Relaxed crystal structures

KAg2TaS4 (Ama2), relaxed in r2SCAN+rVV10:
{"group": "Ama2", "cell": {"a": 7.583, "b": 19.049, "c": 5.901}, "sites": [["K", "4b", 0.25, 0.183, 0], ["Ag", "4a", 0, 0, 0.2981], ["Ag", "4b", 0.25, 0.3805, 0.2264], ["Ta", "4b", 0.25, 0.3813, 0.7247], ["S", "4b", 0.25, 0.2819, 0.5117], ["S", "4b", 0.25, 0.4821, 0.5022], ["S", "8c", -0.0018, 0.3774, 0.9458]]}

KCu2TaS4 (Ama2), relaxed in r2SCAN+rVV10:
{"group": "Ama2", "cell": {"a": 7.364, "b": 18.157, "c": 5.472}, "sites": [["K", "4b", 0.25, 0.1788, 0], ["Cu", "4a", 0, 0, 0.2724], ["Cu", "4b", 0.25, 0.3938, 0.2514], ["Ta", "4b", 0.25, 0.3876, 0.7511], ["S", "4b", 0.25, 0.2887, 0.4958], ["S", "4b", 0.25, 0.4937, 0.5138], ["S", "8c", -0.0021, 0.3927, 0.9975]]}

KLi2TaS4 (Ama2), relaxed in r2SCAN+rVV10:
{"group": "Ama2", "cell": {"a": 7.484, "b": 18.905, "c": 5.856}, "sites": [["K", "4b", 0.25, 0.1847, 0], ["Li", "4a", 0, 0, 0.2865], ["Li", "4b", 0.25, 0.3919, 0.2273], ["Ta", "4b", 0.25, 0.3794, 0.7271], ["S", "4b", 0.25, 0.2879, 0.4809], ["S", "4b", 0.25, 0.4823, 0.5228], ["S", "8c", 0.0049, 0.3814, 0.9555]]}

CsLi2TaS4 (Ama2), relaxed in r2SCAN+rVV10:
{"group": "Ama2", "cell": {"a": 7.721, "b": 19.269, "c": 5.938}, "sites": [["Cs", "4b", 0.25, 0.1801, 0], ["Li", "4a", 0, 0, 0.313], ["Li", "4b", 0.25, 0.3958, 0.2588], ["Ta", "4b", 0.25, 0.3827, 0.7592], ["S", "4b", 0.25, 0.2944, 0.5104], ["S", "4b", 0.25, 0.4839, 0.5589], ["S", "8c", 0.0127, 0.3841, 0.9856]]}

CsNa2TaS4 (Ama2), relaxed in r2SCAN+rVV10:
{"group": "Ama2", "cell": {"a": 7.888, "b": 20.902, "c": 6.626}, "sites": [["Cs", "4b", 0.25, 0.2008, 0.03], ["Na", "4a", 0, 0, 0.3159], ["Na", "4b", 0.25, 0.3867, 0.2293], ["Ta", "4b", 0.25, 0.3737, 0.7264], ["S", "4b", 0.25, 0.2897, 0.512], ["S", "4b", 0.25, 0.4677, 0.5482], ["S", "8c", 0.0152, 0.3715, 0.9274]]}

CsAg2TaS4 (Ama2), relaxed in r2SCAN+rVV10:
{"group": "Ama2", "cell": {"a": 7.837, "b": 19.26, "c": 5.968}, "sites": [["Cs", "4b", 0.25, 0.1769, 0], ["Ag", "4a", 0, 0, 0.314], ["Ag", "4b", 0.25, 0.3861, 0.2526], ["Ta", "4b", 0.25, 0.3843, 0.7519], ["S", "4b", 0.25, 0.2882, 0.532], ["S", "4b", 0.25, 0.4848, 0.5345], ["S", "8c", 0.0075, 0.3796, 0.9725]]}

CsLi2TaS4 (I-42m), relaxed in r2SCAN+rVV10:
{"group": "I-42m", "cell": {"a": 6.834, "c": 8.845}, "sites": [["Ta", "2a", 0, 0, 0], ["Cs", "2b", 0, 0, 0.5], ["Li", "4d", 0, 0.5, 0.25], ["S", "8i", 0.1883, 0.1883, 0.155]]}
